Relaxed structures from a DFT study of randomly placed interstitial O atoms in RuSi (Pm-3m); 2.8 per 100 lattice sites

They can include metastable forms, forms that only their symmetry keeps from distorting, and reference structures, such as a clean host or a free molecule. Many lattices were held, and may come from another functional. Learned potentials proposed many of the starting structures, and made any amorphous part.

A periodic cell (6 O, 106 Ru and 106 Si atoms), relaxed in PBEsol with the lattice free:
218
Lattice="0.0063 -11.821 5.8666 2.9257 -5.8921 -11.6936 14.6718 2.9475 2.9336" pbc="T T T"
Si 4.376 -7.336 -10.112
Ru 11.766 -5.912 -8.753
Ru 5.872 -8.881 -8.72
Ru 8.816 -6.005 -8.696
Ru 2.873 -5.931 -8.675
Ru 2.928 -8.865 -8.584
Ru 5.819 -5.995 -8.587
Si 4.429 -13.291 -7.276
Si 4.404 -10.325 -7.272
Si 7.337 -10.316 -7.276
Si 10.265 -10.321 -7.294
Si 7.331 -7.371 -7.259
Si 10.276 -7.393 -7.282
Si 13.22 -7.374 -7.29
Si 4.35 -4.501 -7.25
Si 7.323 -4.454 -7.321
Si 10.322 -4.497 -7.255
Si 13.219 -4.433 -7.294
Si 16.103 -4.406 -7.257
Si 4.378 -7.399 -7.221
Ru 2.934 -14.717 -5.87
Ru 2.93 -11.803 -5.872
Ru 5.86 -11.78 -5.851
Ru 14.658 -8.819 -5.853
Ru 2.926 -3.062 -5.871
Ru 8.804 -2.955 -5.861
Ru 5.867 -2.941 -5.857
Ru 5.866 -14.731 -5.776
Ru 8.801 -11.793 -5.821
Ru 11.713 -11.787 -5.829
Ru 11.727 -8.853 -5.841
Ru 5.873 -8.845 -5.799
Ru 8.799 -8.845 -5.825
Ru 17.591 -8.824 -5.819
Ru 2.923 -5.946 -5.767
Ru 8.804 -5.897 -5.803
Ru 11.737 -5.921 -5.841
Ru 14.662 -5.911 -5.817
Ru 11.717 -2.985 -5.83
Ru 14.638 -3.009 -5.814
Ru 2.942 -8.873 -5.73
Ru 5.867 -5.891 -5.747
Si 7.319 -13.181 -4.528
Si 13.189 -13.256 -4.374
Si 4.371 -10.306 -4.365
Si 7.342 -10.28 -4.358
Si 10.273 -10.303 -4.38
Si 13.195 -10.335 -4.391
Si 16.12 -10.322 -4.381
Si 10.253 -7.377 -4.378
Si 13.204 -7.402 -4.38
Si 1.466 -4.366 -4.423
Si 7.345 -4.418 -4.386
Si 10.275 -4.431 -4.351
Si 13.199 -4.442 -4.366
Si 10.275 -1.491 -4.398
Si 13.164 -1.498 -4.419
Si 16.098 -1.507 -4.39
Si 7.368 -16.253 -4.267
Si 4.242 -16.239 -4.302
Si 4.401 -13.287 -4.329
Si 10.254 -13.28 -4.29
Si 4.397 -7.353 -4.302
Si 16.128 -7.391 -4.335
Si 7.336 -7.344 -4.339
Si 16.105 -4.452 -4.331
Si 4.394 -4.397 -4.349
Ru 2.89 -11.84 -3.016
Ru 14.671 -11.815 -2.972
Ru 5.804 -11.608 -2.972
Ru 5.579 -14.962 -2.884
Ru 9.09 -14.999 -2.882
Ru 2.797 -14.808 -2.931
Ru 11.853 -14.791 -2.897
Ru 14.692 -14.754 -2.895
O 7.351 -13.789 -2.877
Ru 11.756 -11.816 -2.921
Ru 8.862 -11.598 -2.924
Ru 11.733 -8.876 -2.933
Ru 14.655 -8.88 -2.948
Ru 5.895 -8.75 -2.888
Ru 8.808 -8.754 -2.906
Ru 8.822 -5.858 -2.891
Ru 11.74 -5.94 -2.942
Ru 14.677 -5.946 -2.88
Ru 5.897 -5.833 -2.865
Ru 11.744 -2.965 -2.877
Ru 14.657 -2.985 -2.863
Ru 5.894 -2.905 -2.926
Ru 8.814 -2.938 -2.914
Ru 2.933 -2.841 -2.938
Ru 17.535 -14.664 -2.775
Ru 2.959 -8.876 -2.802
Ru 2.981 -5.8 -2.815
Si 10.209 -1.471 -1.556
Si 13.265 -1.366 -1.563
Si 4.431 -13.321 -1.536
Si 10.251 -13.301 -1.508
Si 13.175 -13.316 -1.463
Si 1.485 -10.437 -1.486
Si 4.418 -10.389 -1.483
Si 13.188 -10.399 -1.476
Si 16.115 -10.386 -1.476
Si 7.328 -10.299 -1.471
Si 10.266 -10.329 -1.46
Si 13.155 -7.5 -1.461
Si 16.143 -7.459 -1.467
Si 10.249 -7.405 -1.45
Si 4.469 -7.344 -1.48
Si 13.181 -4.564 -1.536
Si 16.218 -4.454 -1.538
Si 4.42 -4.325 -1.458
Si 1.635 -1.214 -1.472
Si 16.085 -13.293 -1.435
Si 7.323 -7.355 -1.424
Si 1.485 -7.344 -1.426
Si 10.275 -4.476 -1.434
Si 7.332 -4.42 -1.438
Si 1.52 -4.298 -1.421
Si 4.517 -1.583 -1.447
Si 7.37 -1.436 -1.424
Si 7.353 -13.238 -1.235
Ru 14.686 0.223 -0.417
Ru 2.944 -12.03 -0.19
Ru 14.599 -11.918 -0.093
Ru 5.877 -11.807 -0.054
Ru 14.624 -9.046 -0.053
O 15.277 -4.361 -0.06
Ru 11.685 -11.884 0.001
Ru 8.802 -11.807 0.005
Ru 3.021 -9.286 0.046
Ru 11.693 -8.981 -0.011
Ru 8.782 -8.868 0.014
Ru 5.863 -8.843 0.044
Ru 14.611 -6.291 -0.019
Ru 11.696 -6.113 -0.015
Ru 8.776 -5.932 0.024
Ru 11.906 -3.367 0.012
Ru 8.753 -3.019 0.017
Ru 5.869 -2.921 0.028
Ru 2.916 -2.716 0.019
O 11.109 -1.523 -0.002
Ru 8.853 0.063 0.01
Ru 11.835 0.383 0.001
Ru 5.847 -5.885 0.051
Ru 2.987 -5.485 0.056
Ru 14.594 -2.462 0.071
Ru 6.01 -0.002 0.111
O 2.338 -7.398 0.157
Ru 2.794 0.113 0.341
Si 1.482 -13.269 1.266
Si 13.177 -10.408 1.407
Si 16.096 -10.394 1.386
Si 1.343 -10.306 1.397
Si 7.355 -10.329 1.449
Si 13.148 -7.481 1.431
Si 13.164 1.732 1.396
Si 7.379 -13.299 1.487
Si 4.399 -13.244 1.451
Si 4.482 -10.433 1.531
Si 10.266 -10.348 1.482
Si 7.328 -7.375 1.465
Si 10.235 -7.41 1.455
Si 10.263 -4.479 1.451
Si 7.332 -4.45 1.49
Si 4.444 -4.346 1.514
Si 7.354 -1.484 1.49
Si 4.39 -1.411 1.517
O 14.743 0.873 1.519
Si 7.429 1.425 1.459
Si 10.289 1.521 1.473
Si 4.478 -7.405 1.554
Si 1.374 -7.323 1.621
Si 13.193 -4.505 1.579
Si 1.471 -4.414 1.591
Si 10.201 -1.489 1.555
Si 13.207 -1.407 1.617
Ru 2.723 -11.769 2.596
Ru 14.66 -11.862 2.731
Ru 14.627 -8.908 2.827
Ru 14.626 -5.998 2.832
Ru 6.069 -11.821 2.857
Ru 8.886 -11.798 2.938
Ru 2.943 -8.882 2.936
Ru 8.795 -8.854 2.942
Ru 11.704 -8.858 2.904
Ru 2.949 -5.918 2.921
Ru 8.793 -5.908 2.938
Ru 11.697 -5.922 2.916
Ru 8.803 -2.972 2.936
Ru 11.708 -2.959 2.903
Ru 14.637 -2.963 2.911
Ru 11.77 0.007 2.917
Ru 11.75 -11.819 2.965
Ru 5.891 -8.883 2.977
Ru 5.877 -5.93 2.968
Ru 5.882 -2.997 2.951
Ru 14.683 -0.068 3.306
Si 13.17 -10.206 4.318
O 3.912 -11.74 4.358
Si 1.438 -10.363 4.384
Si 7.365 -10.367 4.42
Si 10.264 -10.284 4.408
Si 4.382 -7.372 4.4
Si 7.339 -7.382 4.424
Si 10.234 -7.351 4.393
Si 13.159 -7.327 4.363
Si 10.259 -4.431 4.393
Si 13.209 -4.42 4.369
Si 4.462 -10.092 4.464
Si 13.183 -1.508 4.462
Ru 11.69 -8.677 5.833
Ru 14.57 -8.694 5.755
Ru 11.726 -5.821 5.822
Ru 14.672 -5.837 5.827
Ru 5.883 -8.859 5.933
Ru 8.783 -8.829 5.868
Si 13.217 -7.35 7.313

A periodic cell (6 O, 106 Ru and 106 Si atoms), relaxed in PBEsol with the lattice free:
218
Lattice="-2.9101 5.9506 -11.7512 2.9067 -11.8557 -5.8524 -14.5585 -2.972 0.0036" pbc="T T T"
Si -7.287 -7.44 -16.162
Si -10.194 -7.214 -16.207
Si -7.288 -4.477 -16.158
Si -4.371 -4.43 -16.168
Si -13.101 -7.457 -16.134
Si -4.366 -7.381 -16.14
Si -1.495 -4.415 -16.136
O -10.242 -8.833 -15.578
Ru -5.838 -2.982 -14.802
Ru -14.572 -5.872 -14.654
Ru -11.674 -5.945 -14.673
Ru -8.756 -5.928 -14.671
Ru -5.87 -5.935 -14.691
Ru -3 -5.883 -14.732
Ru -0.145 -5.862 -14.653
Ru -11.657 -2.978 -14.662
Ru -8.743 -2.972 -14.658
Ru -2.922 -2.845 -14.733
Ru -14.568 -2.933 -14.638
Ru -8.435 -8.809 -14.5
Ru -11.962 -8.836 -14.409
Si -4.466 -4.43 -13.345
Si -1.396 -4.352 -13.283
Si -10.204 -10.263 -13.18
Si -10.219 -7.416 -13.162
Si -4.38 -7.383 -13.215
Si -1.455 -7.35 -13.206
Si -13.123 -4.405 -13.182
Si -10.207 -4.445 -13.208
Si -7.268 -4.44 -13.218
Si -13.104 -1.454 -13.21
Si -10.168 -1.491 -13.211
Si -16.02 -1.425 -13.221
Si -7.248 -1.445 -13.212
Si -4.393 -1.374 -13.247
Si -1.475 -1.378 -13.21
Si -7.272 1.512 -13.211
Si -4.346 1.562 -13.209
Si -13.18 -10.318 -13.107
Si -13.182 -7.315 -13.09
Si -7.219 -7.335 -13.118
O -2.932 -4.399 -12.401
Ru -5.785 -2.951 -12.024
Ru -14.592 2.944 -11.975
Ru -11.584 2.951 -11.937
Ru -11.623 -2.908 -11.762
Ru -14.541 0.036 -11.763
Ru -11.615 0.024 -11.768
Ru -5.805 0.174 -11.811
Ru -2.889 3.103 -11.756
Ru -2.888 -9.012 -11.68
Ru -8.743 -8.836 -11.65
Ru -5.796 -8.739 -11.698
Ru -0.007 -8.687 -11.733
Ru -2.94 -6.271 -11.651
Ru -11.672 -5.868 -11.744
Ru -8.743 -5.873 -11.728
Ru -5.795 -5.863 -11.721
Ru -14.629 -5.828 -11.718
Ru -0.101 -5.791 -11.692
Ru -14.549 -2.891 -11.729
Ru -8.689 -2.926 -11.721
Ru -2.966 -2.516 -11.677
Ru -8.724 0.03 -11.728
Ru -2.899 0.243 -11.726
Ru -8.703 2.961 -11.726
Ru -5.802 3.071 -11.728
Ru -11.693 -8.818 -11.581
Si -13.082 1.401 -10.416
Si -13.12 -10.391 -10.257
Si -10.194 -10.397 -10.271
Si -10.17 -7.383 -10.3
Si -13.185 -7.336 -10.314
Si -13.127 -4.316 -10.313
Si -10.158 -4.325 -10.284
Si -16.005 -1.375 -10.271
Si -13.102 -1.398 -10.28
Si -10.176 -1.42 -10.267
Si -7.442 -1.368 -10.259
Si -4.307 -1.203 -10.257
Si -15.979 1.601 -10.29
Si -10.168 1.566 -10.271
Si -7.238 1.571 -10.285
Si -4.355 1.623 -10.283
Si -4.363 4.534 -10.294
Si -4.321 -10.362 -10.231
Si -7.294 -10.344 -10.243
Si -4.386 -7.476 -10.208
Si -7.289 -7.415 -10.242
Si -1.45 -7.437 -10.211
Si -7.261 -4.478 -10.244
Si -4.438 -4.46 -10.19
Si -1.459 -4.397 -10.164
Si -1.48 -1.358 -10.22
O -5.85 -2.09 -10.12
Ru -11.674 -5.507 -8.884
Ru -11.649 -2.749 -8.861
Ru -11.653 -12.033 -8.808
Ru -8.739 -11.885 -8.809
Ru -5.817 -11.917 -8.838
Ru -11.652 -9.289 -8.758
Ru -5.836 -8.996 -8.764
Ru -2.918 -8.928 -8.788
Ru -0.015 -8.865 -8.792
Ru -5.839 -6.137 -8.754
Ru -8.797 -5.955 -8.798
Ru -2.916 -5.963 -8.793
Ru -14.543 -5.882 -8.794
Ru 0.033 -5.904 -8.768
Ru -8.688 -2.973 -8.754
Ru -2.959 -2.957 -8.776
Ru -14.567 -2.882 -8.813
Ru -14.54 0.105 -8.823
Ru -2.914 0.071 -8.774
Ru -11.627 0.177 -8.824
Ru -5.795 0.31 -8.779
Ru -8.59 2.978 -8.788
Ru -5.745 3.131 -8.797
Ru -2.87 3.055 -8.82
Ru -8.781 -8.927 -8.748
Ru -8.697 0.018 -8.747
Ru -5.841 -3.352 -8.504
O -11.666 -7.365 -8.117
Si -7.09 -1.493 -7.459
Si -4.54 -1.506 -7.478
Si -10.258 -1.405 -7.464
Si -10.216 -13.378 -7.351
Si -1.465 -4.505 -7.38
Si -1.453 -1.447 -7.411
Si -4.36 1.627 -7.371
Si -1.443 1.609 -7.37
Si -10.192 -10.469 -7.292
Si -7.296 -10.443 -7.334
Si -4.379 -10.426 -7.323
Si -1.457 -10.396 -7.311
Si 1.458 -10.392 -7.325
Si -7.296 -7.525 -7.315
Si -4.375 -7.514 -7.305
Si 1.438 -7.477 -7.289
Si -1.456 -7.443 -7.323
Si -7.3 -4.695 -7.263
Si -4.345 -4.65 -7.25
Si -13.157 -4.382 -7.318
Si -10.214 -4.449 -7.347
Si -13.089 -1.403 -7.349
Si -10.142 1.557 -7.298
Si -7.224 1.586 -7.319
Si -10.123 -7.531 -7.224
Si -13.212 -7.422 -7.222
Ru -8.751 -11.938 -5.88
Ru -5.829 -11.914 -5.882
Ru -2.932 -11.917 -5.864
Ru -0.018 -11.823 -5.865
Ru 2.887 -11.819 -5.861
Ru -2.92 -9 -5.906
Ru 0 -8.892 -5.884
Ru -2.916 -6.131 -5.877
Ru -0.006 -5.943 -5.851
Ru -8.679 -3.403 -5.889
Ru -2.9 -3.372 -5.895
Ru -11.736 -2.974 -5.937
Ru -14.645 -2.933 -5.894
Ru -0.045 -2.939 -5.878
O -9.38 -1.522 -5.912
Ru -5.792 -0.108 -5.882
Ru -14.566 0.039 -5.893
Ru -11.681 0.101 -5.89
Ru -8.663 0.369 -5.862
Ru -2.929 0.424 -5.921
Ru -11.651 -11.896 -5.833
Ru -11.654 -8.97 -5.791
Ru -8.748 -9.039 -5.825
Ru -5.842 -8.987 -5.836
Ru -8.742 -6.162 -5.849
Ru -5.832 -6.069 -5.816
Ru -11.676 -5.886 -5.81
Ru -5.781 -3.08 -5.724
O -2.933 -1.465 -5.231
Si -13.119 -1.502 -4.459
Si -10.194 -10.421 -4.372
Si -7.289 -10.412 -4.352
Si -10.23 -7.465 -4.386
Si -7.297 -7.506 -4.371
Si -4.36 -7.489 -4.4
Si -13.094 -7.412 -4.402
Si -1.478 -7.447 -4.405
Si 1.446 -7.406 -4.383
Si -7.238 -4.551 -4.378
Si -10.204 -4.512 -4.405
Si -4.379 -4.534 -4.371
Si -1.445 -4.494 -4.382
Si -13.12 -4.444 -4.443
Si -10.272 -1.486 -4.354
Si -7.203 -1.53 -4.401
Si -4.392 1.488 -4.37
Si -1.454 1.519 -4.401
Si -4.474 -1.54 -4.335
Si -1.389 -1.487 -4.33
Ru -11.655 -2.992 -3.059
Ru -8.725 -3.004 -3.066
Ru -2.922 -5.964 -2.96
Ru -14.57 -3.037 -2.95
Ru -8.729 -5.977 -2.932
Ru -5.819 -5.972 -2.901
Ru -11.644 -5.944 -2.917
Ru -0.013 -5.884 -2.93
Ru -5.815 -3.009 -2.865
Ru -2.912 -3.018 -2.889
Ru -0.001 -2.972 -2.948
Ru -5.818 -0.021 -2.934
Ru -2.921 0.068 -2.898
Si -7.273 -4.471 -1.487
Si -13.122 -4.449 -1.501
Si -10.174 -4.448 -1.535
Si -10.172 -1.537 -1.523
Si -7.275 -1.514 -1.499
Si -4.341 -1.488 -1.464
Si -1.473 -1.461 -1.476

A periodic cell (6 O, 106 Ru and 106 Si atoms), relaxed in PBEsol with the lattice free:
218
Lattice="-0.0009 -5.8294 11.8708 -8.7463 8.7874 5.9574 -11.6696 -8.7885 -2.9886" pbc="T T T"
Si -10.237 -7.267 -1.565
Si -13.099 -7.371 -1.496
Ru -11.686 -5.84 -0.083
Ru -8.766 -5.622 -0.099
Ru -11.61 -8.826 -0.034
Ru -14.608 -5.867 0.004
Ru -5.713 -2.876 0.012
Ru -8.506 -2.786 0.27
Si -13.1 -7.309 1.447
Si -10.22 -7.246 1.422
Si -10.203 -4.293 1.442
Si -16.059 -4.41 1.463
Si -13.174 -4.403 1.506
Si -7.238 -4.358 1.49
Si -4.349 -4.358 1.462
Si -13.175 -1.457 1.544
Si -10.23 -1.479 1.547
Si -4.304 -1.486 1.544
Si -1.473 -1.434 1.503
Si -7.208 -1.418 1.633
Si -4.334 1.471 1.562
Ru -11.67 -5.821 2.815
Ru -11.672 -8.751 2.884
Ru -8.757 -8.695 2.928
Ru -8.75 -5.805 2.868
Ru -5.821 -5.838 2.857
Ru -17.409 -2.954 2.869
Ru -17.478 -0.023 2.914
Ru -14.597 -5.863 2.964
Ru -14.557 -2.934 2.996
Ru -11.661 -2.901 3.035
Ru -5.789 -2.922 2.998
Ru -2.89 -2.898 2.992
Ru -14.581 0.011 2.976
Ru -11.667 0.009 3.047
Ru -8.729 -0.05 3.022
Ru -2.87 0.006 3.007
Ru -5.878 2.915 2.997
Ru -11.695 -11.708 3.112
Ru -8.718 -2.926 3.076
Ru -5.775 -0.009 3.143
Si -10.213 -7.311 4.348
Si -13.139 -10.264 4.448
Si -10.196 -10.269 4.422
Si -13.101 -7.314 4.4
Si -7.299 -7.284 4.36
Si -16.028 -4.439 4.409
Si -13.123 -4.365 4.422
Si -10.195 -4.354 4.398
Si -7.282 -4.385 4.413
Si -4.358 -4.375 4.436
Si -16.018 -1.488 4.415
Si -18.868 -1.279 4.419
Si -16.019 1.575 4.396
Si -10.28 4.436 4.374
Si -7.222 4.405 4.397
Si -13.136 -1.456 4.49
Si -10.189 -1.475 4.484
Si -7.308 -1.472 4.512
Si -4.359 -1.466 4.509
Si -1.47 -1.448 4.514
Si -7.207 1.343 4.524
Si -10.305 1.375 4.504
Si -13.126 1.5 4.465
Si -4.358 1.475 4.496
O -8.752 2.261 4.506
Si -13.132 4.433 4.461
Ru -8.752 5.773 5.559
Ru -5.811 -5.855 5.743
Ru -11.634 -5.803 5.665
Ru -11.667 -8.835 5.756
Ru -8.747 -8.803 5.762
Ru -8.74 -5.871 5.793
Ru -17.486 0.398 5.815
Ru -14.591 -8.818 5.903
Ru -14.544 -5.867 5.925
Ru -5.831 -2.94 5.943
Ru -14.617 0.024 5.928
Ru -14.569 2.97 5.892
Ru -8.737 8.656 5.943
Ru -11.683 -11.744 5.972
Ru -17.405 -3.329 5.986
Ru -8.758 -2.968 5.961
Ru -14.571 -2.931 5.966
Ru -11.667 -2.9 5.96
Ru -2.928 -2.922 5.969
Ru -8.749 -0.059 6.046
Ru -11.679 0.017 5.984
Ru -5.835 -0.026 6.032
Ru -2.911 0.002 5.957
Ru -11.616 2.944 5.958
Ru -5.861 2.897 5.954
Ru -11.601 5.862 5.978
Ru -8.744 3.032 6.363
O -17.442 -1.434 6.7
Si -10.125 -7.329 7.192
Si -10.215 -10.282 7.302
Si -13.295 -7.363 7.311
Si -7.309 -7.321 7.277
Si -4.374 -7.311 7.326
Si -7.323 -4.385 7.347
Si -13.176 -10.328 7.353
Si -16.047 -7.363 7.439
Si -13.047 -4.411 7.414
Si -10.318 -4.417 7.396
Si -4.377 -4.404 7.371
Si -10.23 -1.463 7.436
Si -4.395 -1.501 7.447
Si -13.11 -1.449 7.417
Si -4.374 1.426 7.439
Si -16.029 1.542 7.402
Si -13.125 1.503 7.387
O -7.935 5.899 7.424
Si -15.971 -4.466 7.476
Si -1.463 -4.406 7.464
Si -15.875 -1.461 7.509
Si -7.294 -1.505 7.454
Si -7.286 1.417 7.499
Si -10.209 1.477 7.489
Si -7.157 4.269 7.542
Si -10.235 4.435 7.525
Si -19.018 -1.48 7.581
O -11.706 -7.199 8.002
Ru -5.835 -5.882 8.519
Ru -8.737 -8.806 8.572
Ru -11.754 -9.142 8.747
Ru -8.853 -5.863 8.695
Ru -8.743 -11.692 8.831
Ru -11.702 -11.876 8.879
Ru -14.587 -8.781 8.872
Ru -5.839 -8.731 8.866
Ru -17.479 -5.902 8.913
Ru -2.945 -5.855 8.906
Ru -14.55 -5.849 8.921
Ru -8.775 -2.952 8.851
Ru -5.852 -3.027 8.923
Ru -14.586 -2.927 8.935
Ru -2.944 -2.947 8.917
Ru -11.687 -2.775 8.94
Ru -5.831 -0.112 8.943
Ru -14.581 0.029 8.888
Ru -8.758 -0.005 8.919
Ru -11.675 0.092 8.914
Ru -5.786 2.731 8.935
Ru -11.655 2.984 8.934
Ru -17.511 -3 9
Ru -8.72 2.944 9.118
Ru -11.7 -5.542 9.209
Ru -8.761 5.855 9.302
Si -10.244 -10.304 10.212
Si -7.465 -7.536 10.286
Si -16.059 -1.462 10.347
Si -13.129 -10.236 10.378
Si -7.337 -10.102 10.363
Si -16.028 -7.332 10.376
Si -13.126 -7.309 10.426
Si -4.342 -7.33 10.379
Si -10.138 -6.916 10.412
O -6.699 -5.929 10.412
Si -18.969 -4.399 10.431
Si -16.042 -4.405 10.407
Si -4.361 -4.39 10.418
Si -1.47 -4.432 10.388
Si -7.41 -4.287 10.374
Si -7.295 -1.47 10.37
Si -4.391 -1.499 10.411
Si -13.127 -1.415 10.385
Si -10.217 -1.413 10.365
Si -7.28 1.444 10.409
Si -13.114 1.501 10.357
Si -10.2 1.488 10.4
Si -13.175 -4.306 10.506
Si -10.181 -4.265 10.457
Si -7.281 4.336 10.516
Si -10.199 4.389 10.493
O -10.192 -8.595 10.817
Ru -8.768 -2.847 11.739
Ru -14.579 0.009 11.829
Ru -8.753 0.043 11.799
Ru -14.7 -8.775 11.88
Ru -17.513 -5.862 11.853
Ru -14.614 -5.835 11.886
Ru -2.894 -5.845 11.876
Ru -5.854 -2.952 11.883
Ru -17.498 -2.937 11.888
Ru -14.595 -2.901 11.883
Ru -11.688 -2.866 11.906
Ru -2.941 -2.928 11.897
Ru -11.673 0.048 11.863
Ru -5.835 -0.018 11.866
Ru -11.65 2.954 11.882
Ru -11.945 -8.763 12.02
Ru -11.733 -5.85 12.03
Ru -8.846 -5.747 12.037
Ru -8.736 2.945 11.985
Ru -5.742 -5.824 12.24
Si -16.055 -7.306 13.338
Si -16.042 -4.375 13.342
Si -16.027 -1.434 13.301
Si -10.217 -1.386 13.285
Si -7.298 -1.401 13.284
Si -18.967 -4.411 13.359
Si -10.278 -4.377 13.38
Si -7.261 -4.367 13.399
Si -13.139 -4.346 13.398
Si -4.391 -1.456 13.366
Si -13.134 -1.421 13.35
Si -10.211 1.493 13.354
Si -7.3 1.461 13.355
Ru -8.758 -2.842 14.484
Ru -8.795 0.044 14.67
Ru -14.574 -2.874 14.827
Ru -11.697 0.03 14.814
Ru -5.879 0.012 14.787
Ru -11.633 -2.893 14.861
Ru -8.759 2.936 14.886
Si -10.214 1.47 16.285
Si -7.274 1.471 16.281
